Relaxed structures from a DFT study of these cases:
- TiCl4 adsorbed on bare W(110)
- the reaction TiCl4 → TiCl2* + Cl* + Cl* (in which further bonds part too) on bare W(110)

They can include metastable forms and reference structures, such as a clean host or a free molecule. Learned potentials proposed many of the starting structures, and made any amorphous part.

A slab (Cl4TiW64), relaxed in r2SCAN+rVV10 with the first 32 atoms held:
69
Lattice="10.9511 0 0 -3.6504 10.3248 0 0 0 25" pbc="T T F"
W 0.913 1.291 6
W 3.65 1.291 6
W 6.388 1.291 6
W 9.126 1.291 6
W 0 3.872 6
W 2.738 3.872 6
W 5.476 3.872 6
W 8.213 3.872 6
W -0.913 6.453 6
W 1.825 6.453 6
W 4.563 6.453 6
W 7.301 6.453 6
W -1.825 9.034 6
W 0.913 9.034 6
W 3.65 9.034 6
W 6.388 9.034 6
W 0 0 8.235
W 2.738 0 8.235
W 5.476 0 8.235
W 8.213 0 8.235
W -0.913 2.581 8.235
W 1.825 2.581 8.235
W 4.563 2.581 8.235
W 7.301 2.581 8.235
W -1.825 5.162 8.235
W 0.913 5.162 8.235
W 3.65 5.162 8.235
W 6.388 5.162 8.235
W -2.738 7.744 8.235
W 0 7.744 8.235
W 2.738 7.744 8.235
W 5.476 7.744 8.235
W 0.895 1.303 10.479
W 3.638 1.296 10.473
W 6.377 1.275 10.461
W 9.113 1.297 10.482
W -0.01 3.882 10.481
W 2.738 3.872 10.479
W 5.486 3.861 10.481
W 8.214 3.872 10.466
W 1.838 6.447 10.473
W 4.581 6.44 10.479
W 7.314 6.447 10.481
W -0.901 6.469 10.46
W -1.835 9.044 10.473
W 0.913 9.034 10.486
W 3.66 9.024 10.473
W 6.388 9.034 10.479
W 0.001 0.005 12.633
W 2.72 0.012 12.636
W 1.821 2.578 12.633
W 4.514 2.578 12.625
W 0.961 5.165 12.624
W 3.655 5.165 12.633
W 2.755 7.731 12.636
W 5.474 7.738 12.633
W -2.751 7.79 12.625
W 0.017 7.768 12.594
W 1.808 10.3 12.595
W 4.576 10.278 12.625
W 7.269 2.536 12.675
W -1.793 5.208 12.677
W 10.011 2.601 12.757
W 6.416 5.142 12.756
Ti 8.212 3.87 14.827
Cl 6.833 1.92 15.089
Cl -1.365 5.822 15.091
Cl -0.803 2.501 15.247
Cl 6.274 5.239 15.246

A slab (Cl4TiW64), relaxed in r2SCAN+rVV10 with the first 32 atoms held:
69
Lattice="10.9511 0 0 -3.6504 10.3248 0 0 0 25" pbc="T T F"
W 0.913 1.291 6
W 3.65 1.291 6
W 6.388 1.291 6
W 9.126 1.291 6
W 0 3.872 6
W 2.738 3.872 6
W 5.476 3.872 6
W 8.213 3.872 6
W -0.913 6.453 6
W 1.825 6.453 6
W 4.563 6.453 6
W 7.301 6.453 6
W -1.825 9.034 6
W 0.913 9.034 6
W 3.65 9.034 6
W 6.388 9.034 6
W 0 0 8.235
W 2.738 0 8.235
W 5.476 0 8.235
W 8.213 0 8.235
W -0.913 2.581 8.235
W 1.825 2.581 8.235
W 4.563 2.581 8.235
W 7.301 2.581 8.235
W -1.825 5.162 8.235
W 0.913 5.162 8.235
W 3.65 5.162 8.235
W 6.388 5.162 8.235
W -2.738 7.744 8.235
W 0 7.744 8.235
W 2.738 7.744 8.235
W 5.476 7.744 8.235
W 0.909 1.296 10.475
W 3.649 1.295 10.478
W 6.39 1.304 10.477
W 9.133 1.281 10.471
W -0.016 3.878 10.484
W 2.725 3.883 10.479
W 5.464 3.877 10.472
W 8.205 3.861 10.461
W 7.314 6.442 10.488
W -0.918 6.451 10.463
W 1.825 6.459 10.483
W 4.565 6.454 10.478
W -1.822 9.032 10.474
W 3.652 9.034 10.485
W 6.4 9.022 10.478
W 0.932 9.056 10.459
W 10.946 0.001 12.634
W 2.688 0.051 12.62
W 10.044 2.544 12.628
W 1.822 2.592 12.633
W 4.542 2.567 12.64
W 7.278 2.551 12.586
W 3.646 5.159 12.635
W 6.343 5.161 12.631
W 0.003 7.787 12.613
W 5.483 7.752 12.63
W 4.578 10.312 12.63
W 5.454 0.014 12.657
W 9.098 5.126 12.696
W 0.895 5.17 12.746
W 2.8 7.718 12.654
W -2.692 7.753 12.77
Cl 1.463 8.612 14.589
Ti -0.886 6.51 14.794
Cl 8.685 4.6 15.123
Cl 1.07 5.275 15.277
Cl -2.681 7.961 15.312

A slab (Cl4TiW64), relaxed in r2SCAN+rVV10 with the first 32 atoms held:
69
Lattice="10.9511 0 0 -3.6504 10.3248 0 0 0 25" pbc="T T F"
W 0.913 1.291 6
W 3.65 1.291 6
W 6.388 1.291 6
W 9.126 1.291 6
W 0 3.872 6
W 2.738 3.872 6
W 5.476 3.872 6
W 8.213 3.872 6
W -0.913 6.453 6
W 1.825 6.453 6
W 4.563 6.453 6
W 7.301 6.453 6
W -1.825 9.034 6
W 0.913 9.034 6
W 3.65 9.034 6
W 6.388 9.034 6
W 0 0 8.235
W 2.738 0 8.235
W 5.476 0 8.235
W 8.213 0 8.235
W -0.913 2.581 8.235
W 1.825 2.581 8.235
W 4.563 2.581 8.235
W 7.301 2.581 8.235
W -1.825 5.162 8.235
W 0.913 5.162 8.235
W 3.65 5.162 8.235
W 6.388 5.162 8.235
W -2.738 7.744 8.235
W 0 7.744 8.235
W 2.738 7.744 8.235
W 5.476 7.744 8.235
W -0.933 6.406 10.44
W 0.933 9.081 10.439
W 0.93 1.283 10.492
W 3.657 1.294 10.49
W 6.392 1.301 10.487
W 9.13 1.288 10.48
W -0.007 3.868 10.49
W 2.721 3.879 10.492
W 5.472 3.874 10.479
W 8.21 3.861 10.486
W 1.827 6.44 10.465
W 4.551 6.459 10.473
W 7.301 6.454 10.481
W -1.827 9.048 10.466
W 3.651 9.033 10.482
W 6.4 9.028 10.473
W 0 7.744 12.446
W 8.243 0.013 12.618
W -0.906 2.597 12.641
W 1.825 2.581 12.637
W 4.556 2.565 12.641
W 7.301 2.582 12.637
W 3.646 5.182 12.634
W 6.358 5.15 12.618
W 5.476 7.743 12.626
W 7.304 10.305 12.634
W 5.468 0.007 12.676
W -1.817 5.155 12.676
W 8.174 7.733 12.687
W 2.777 7.753 12.688
W 0.933 5.186 12.789
W -0.932 10.3 12.789
Ti 0.001 7.742 14.818
Cl -2.225 6.613 14.936
Cl 2.225 8.871 14.938
Cl 0.944 5.58 15.302
Cl -0.943 9.904 15.303

A slab (Cl4TiW64), relaxed in r2SCAN+rVV10 with the first 32 atoms held:
69
Lattice="10.9511 0 0 -3.6504 10.3248 0 0 0 25" pbc="T T F"
W 0.913 1.291 6
W 3.65 1.291 6
W 6.388 1.291 6
W 9.126 1.291 6
W 0 3.872 6
W 2.738 3.872 6
W 5.476 3.872 6
W 8.213 3.872 6
W -0.913 6.453 6
W 1.825 6.453 6
W 4.563 6.453 6
W 7.301 6.453 6
W -1.825 9.034 6
W 0.913 9.034 6
W 3.65 9.034 6
W 6.388 9.034 6
W 0 0 8.235
W 2.738 0 8.235
W 5.476 0 8.235
W 8.213 0 8.235
W -0.913 2.581 8.235
W 1.825 2.581 8.235
W 4.563 2.581 8.235
W 7.301 2.581 8.235
W -1.825 5.162 8.235
W 0.913 5.162 8.235
W 3.65 5.162 8.235
W 6.388 5.162 8.235
W -2.738 7.744 8.235
W 0 7.744 8.235
W 2.738 7.744 8.235
W 5.476 7.744 8.235
W 0.899 1.279 10.459
W 3.657 1.289 10.479
W 6.385 1.298 10.478
W 9.123 1.292 10.479
W -0.007 3.855 10.475
W 2.745 3.888 10.475
W 5.466 3.882 10.496
W 8.223 3.861 10.496
W 7.304 6.445 10.478
W -0.919 6.455 10.479
W 1.839 6.465 10.459
W 4.566 6.451 10.478
W -1.818 9.026 10.47
W 0.905 9.042 10.47
W 3.654 9.039 10.481
W 6.385 9.029 10.481
W 8.208 0.006 12.636
W 1.799 2.558 12.583
W 7.295 2.572 12.638
W 0.94 5.186 12.583
W 6.395 5.171 12.638
W 5.481 7.737 12.636
W 2.754 7.762 12.608
W 8.191 7.766 12.634
W 1.847 10.302 12.634
W 7.284 10.307 12.607
W 4.591 2.544 12.667
W 9.099 5.2 12.668
W -0.012 7.785 12.661
W -0.9 10.284 12.662
W -0.898 2.568 12.777
W 3.636 5.176 12.776
Cl 2.926 1.772 14.713
Cl -0.187 5.97 14.714
Ti 1.37 3.872 14.775
Cl -0.606 2.65 15.317
Cl 3.345 5.095 15.317

A slab (Cl4TiW64), relaxed in r2SCAN+rVV10 with the first 32 atoms held:
69
Lattice="10.9511 0 0 -3.6504 10.3248 0 0 0 25" pbc="T T F"
W 0.913 1.291 6
W 3.65 1.291 6
W 6.388 1.291 6
W 9.126 1.291 6
W 0 3.872 6
W 2.738 3.872 6
W 5.476 3.872 6
W 8.213 3.872 6
W -0.913 6.453 6
W 1.825 6.453 6
W 4.563 6.453 6
W 7.301 6.453 6
W -1.825 9.034 6
W 0.913 9.034 6
W 3.65 9.034 6
W 6.388 9.034 6
W 0 0 8.235
W 2.738 0 8.235
W 5.476 0 8.235
W 8.213 0 8.235
W -0.913 2.581 8.235
W 1.825 2.581 8.235
W 4.563 2.581 8.235
W 7.301 2.581 8.235
W -1.825 5.162 8.235
W 0.913 5.162 8.235
W 3.65 5.162 8.235
W 6.388 5.162 8.235
W -2.738 7.744 8.235
W 0 7.744 8.235
W 2.738 7.744 8.235
W 5.476 7.744 8.235
W 0.909 1.301 10.489
W 3.647 1.292 10.473
W 6.393 1.287 10.479
W 9.119 1.295 10.463
W 0.017 3.891 10.466
W 2.739 3.874 10.483
W 5.487 3.863 10.472
W 8.218 3.868 10.479
W -0.913 6.457 10.476
W 1.814 6.461 10.46
W 4.561 6.451 10.482
W 7.298 6.456 10.473
W -1.839 9.044 10.477
W 0.908 9.034 10.476
W 3.638 9.012 10.466
W 6.378 9.035 10.489
W 5.41 0.036 12.628
W 8.18 -0.001 12.649
W -0.923 2.615 12.649
W 4.561 2.592 12.628
W 0.891 5.185 12.646
W 3.666 5.152 12.616
W 6.377 5.161 12.628
W 9.071 5.212 12.627
W 0.004 7.742 12.639
W -2.74 7.759 12.633
W 2.71 7.757 12.645
W -0.928 10.322 12.633
W 10.94 0.008 12.745
W 1.883 2.555 12.659
W 5.52 7.698 12.659
W 7.315 2.571 12.785
Cl 0.605 3.5 14.575
Cl 4.199 8.585 14.573
Ti 9.081 1.328 14.737
Cl 10.926 0.018 15.318
Cl 7.245 2.623 15.368

A slab (Cl4TiW64), relaxed in r2SCAN+rVV10 with the first 32 atoms held:
69
Lattice="10.9511 0 0 -3.6504 10.3248 0 0 0 25" pbc="T T F"
W 0.913 1.291 6
W 3.65 1.291 6
W 6.388 1.291 6
W 9.126 1.291 6
W 0 3.872 6
W 2.738 3.872 6
W 5.476 3.872 6
W 8.213 3.872 6
W -0.913 6.453 6
W 1.825 6.453 6
W 4.563 6.453 6
W 7.301 6.453 6
W -1.825 9.034 6
W 0.913 9.034 6
W 3.65 9.034 6
W 6.388 9.034 6
W 0 0 8.235
W 2.738 0 8.235
W 5.476 0 8.235
W 8.213 0 8.235
W -0.913 2.581 8.235
W 1.825 2.581 8.235
W 4.563 2.581 8.235
W 7.301 2.581 8.235
W -1.825 5.162 8.235
W 0.913 5.162 8.235
W 3.65 5.162 8.235
W 6.388 5.162 8.235
W -2.738 7.744 8.235
W 0 7.744 8.235
W 2.738 7.744 8.235
W 5.476 7.744 8.235
W 0.91 1.286 10.48
W 3.658 1.282 10.469
W 6.381 1.299 10.47
W 9.129 1.295 10.48
W -0.003 3.873 10.478
W 2.724 3.86 10.46
W 5.482 3.87 10.48
W 8.21 3.88 10.479
W -0.902 6.443 10.497
W 1.818 6.437 10.475
W 4.57 6.47 10.475
W 7.291 6.463 10.496
W -1.821 9.026 10.478
W 0.906 9.036 10.479
W 3.664 9.046 10.459
W 6.391 9.033 10.478
W 2.717 0.022 12.634
W 8.23 0.018 12.607
W 1.808 2.563 12.608
W 7.323 2.559 12.634
W 10.033 2.587 12.636
W 3.624 5.14 12.583
W 9.119 5.152 12.638
W -2.732 7.753 12.638
W 2.764 7.767 12.584
W -3.645 10.318 12.636
W 5.463 0.04 12.66
W 4.575 2.54 12.662
W 6.415 5.125 12.668
W -0.026 7.78 12.667
W 0.926 5.148 12.776
W 5.462 7.757 12.776
Cl 4.75 4.353 14.714
Cl 1.64 8.548 14.72
Ti 3.19 6.453 14.775
Cl 1.214 5.229 15.314
Cl 5.166 7.674 15.317

A slab (Cl4TiW64), relaxed in r2SCAN+rVV10 with the first 32 atoms held:
69
Lattice="10.9511 0 0 -3.6504 10.3248 0 0 0 25" pbc="T T F"
W 0.913 1.291 6
W 3.65 1.291 6
W 6.388 1.291 6
W 9.126 1.291 6
W 0 3.872 6
W 2.738 3.872 6
W 5.476 3.872 6
W 8.213 3.872 6
W -0.913 6.453 6
W 1.825 6.453 6
W 4.563 6.453 6
W 7.301 6.453 6
W -1.825 9.034 6
W 0.913 9.034 6
W 3.65 9.034 6
W 6.388 9.034 6
W 0 0 8.235
W 2.738 0 8.235
W 5.476 0 8.235
W 8.213 0 8.235
W -0.913 2.581 8.235
W 1.825 2.581 8.235
W 4.563 2.581 8.235
W 7.301 2.581 8.235
W -1.825 5.162 8.235
W 0.913 5.162 8.235
W 3.65 5.162 8.235
W 6.388 5.162 8.235
W -2.738 7.744 8.235
W 0 7.744 8.235
W 2.738 7.744 8.235
W 5.476 7.744 8.235
W 0.909 1.292 10.487
W 3.632 1.274 10.459
W 6.384 1.289 10.469
W 9.114 1.293 10.477
W 0.002 3.872 10.476
W 2.739 3.878 10.47
W 5.48 3.871 10.465
W 8.207 3.875 10.478
W 1.839 6.447 10.481
W -0.909 6.456 10.47
W 4.572 6.451 10.49
W 7.311 6.472 10.474
W -1.819 9.04 10.48
W 0.916 9.032 10.472
W 3.65 9.032 10.473
W 6.381 9.031 10.474
W 8.234 0.012 12.622
W 4.555 2.554 12.6
W 9.994 2.609 12.627
W -1.768 5.132 12.634
W 0.916 5.154 12.631
W -2.714 7.715 12.643
W -0.022 7.731 12.64
W 2.73 7.736 12.631
W -0.86 10.287 12.645
W 1.833 10.321 12.635
W 10.921 0.024 12.653
W 1.8 2.603 12.658
W 6.407 5.157 12.666
W 5.421 7.798 12.653
W 7.278 2.599 12.784
W 3.653 5.14 12.759
Cl 1.49 0.872 14.563
Cl 6.751 6.923 14.557
Ti 5.432 3.757 14.724
Cl 3.682 5.179 15.335
Cl 7.292 2.497 15.362
